Relaxed surfaces of NiAlSi (F-43m)

Miller indices refer to the conventional cell with roughly a = 5.5 Å. A slab's termination, or an adsorbate's site, needn't be the most stable one. Unless it was free, the lattice is the bulk crystal's, which may come from another functional.

A (110) slab (4 Al, 4 Ni and 4 Si atoms), relaxed in RPBE:
12
Lattice="3.9339 0 0 0 5.5633 0 0 0 19.8808" pbc="T T F"
Al 1.967 1.435 6.985
Ni 0 5.51 7.011
Si 1.967 4.218 7.067
Si 0 1.383 8.905
Ni 1.967 2.777 8.984
Al 0 4.149 8.959
Al 1.967 1.368 10.922
Ni 0 5.558 10.897
Si 1.967 4.164 10.976
Si 0 1.436 12.813
Ni 1.967 2.728 12.87
Al 0 4.217 12.896

A (110) slab with CO added as an adsorbate (8 Al, 1 C, 8 Ni, 1 O and 8 Si atoms), relaxed in RPBE with the first 12 atoms held:
26
Lattice="3.9339 5.5633 0 -3.9339 5.5633 0 0 0 19.8808" pbc="T T F"
Al -1.967 6.998 5.735
Al 1.967 6.998 5.735
Si -1.967 4.218 5.817
Si 1.967 4.218 5.817
Ni 0 5.51 5.761
Ni 0 11.073 5.761
Si 0 1.383 7.655
Al 0 4.149 7.709
Si 0 6.946 7.655
Ni -1.967 8.34 7.734
Ni 1.967 8.34 7.734
Al 0 9.713 7.709
Ni -3.917 5.58 9.636
Ni -0.017 5.58 9.636
Si -1.967 4.182 9.703
Si 1.967 4.18 9.723
Al 1.967 6.931 9.665
Al -1.967 7.01 9.764
Si -0.022 1.418 11.57
Al -0.047 4.256 11.636
Si 0.022 6.981 11.57
Ni 1.967 8.301 11.608
Al 0.048 9.82 11.636
Ni 1.967 2.832 11.827
C 1.967 3.152 13.591
O 1.967 3.297 14.741
